Relaxed surfaces of InNbO4 (P2/c)

Miller indices refer to the conventional cell with roughly a = 4.8 Å, b = 5.8 Å, c = 5.1 Å, beta = 91.1°. A slab's termination, or an adsorbate's site, needn't be the most stable one. Unless it was free, the lattice is the bulk crystal's, which may come from another functional.

A (010) slab (4 In, 4 Nb and 16 O atoms), relaxed in r2SCAN:
24
Lattice="4.8582 0 0 -0.0914 5.1528 0 0 0 24.9975" pbc="T T F"
O 3.646 2.877 7.383
O 1.075 4.852 7.383
In 2.406 1.288 7.96
Nb -0.069 3.865 8.476
O 3.786 0.25 9.047
O 1.027 2.327 9.047
O 3.752 2.858 10.179
O 0.969 4.871 10.179
Nb -0.023 1.288 10.676
In 2.361 3.865 11.413
O 3.591 0.5 11.837
O 1.221 2.077 11.837
O 3.546 3.076 13.16
O 1.175 4.653 13.16
In 2.406 1.288 13.584
Nb -0.069 3.865 14.322
O 3.798 0.281 14.818
O 1.015 2.295 14.818
O 3.74 2.826 15.95
O 0.981 4.903 15.95
Nb -0.023 1.288 16.522
In 2.361 3.865 17.037
O 3.692 0.301 17.614
O 1.121 2.276 17.614

A (11-1) slab (8 In, 8 Nb and 32 O atoms), relaxed in r2SCAN:
48
Lattice="7.0195 0 0 -3.2992 6.8066 0 0 0 26.1954" pbc="T T F"
O -0.49 4.921 7.461
O 2.186 4.847 7.586
O 4.602 2.834 7.703
O 2.814 0.658 8.287
O 0.525 2.345 8.281
In 2.61 2.866 8.285
Nb 0.986 5.984 8.41
Nb -1.005 3.541 8.587
In 0.818 0.229 8.835
O 5.71 0.286 9.155
O -2.335 5.03 9.484
O 0.496 4.909 9.821
O 2.82 3.069 10.404
O -1.408 2.961 10.527
O 0.978 0.958 10.857
In 5.892 1.026 11.312
Nb 4.273 4.377 11.302
O 3.803 0.521 11.483
O 2.86 5.622 11.605
Nb 2.412 1.754 11.817
In 0.786 5.13 11.885
O -1.348 5.197 12.277
O 0.962 3.16 12.58
O 3.78 3.073 12.741
O 6.117 1.198 13.454
O 1.916 1.111 13.616
O 0.926 5.88 13.919
In -1.207 5.947 14.31
Nb 0.466 2.516 14.379
O 3.738 5.455 14.59
O -0.925 3.749 14.712
In 4.005 3.245 14.883
Nb 2.325 6.7 14.893
O 1.9 3.313 15.338
O 4.286 1.309 15.668
O 0.058 1.201 15.791
O -0.917 6.168 16.374
O 1.914 6.047 16.711
O 4.187 3.985 17.041
In 2.06 4.042 17.36
Nb 3.883 0.73 17.608
Nb -1.407 5.094 17.786
In 0.268 1.404 17.911
O 2.353 1.926 17.915
O 0.064 3.613 17.909
O 5.295 1.437 18.492
O -2.607 6.231 18.61
O 0.069 6.156 18.734
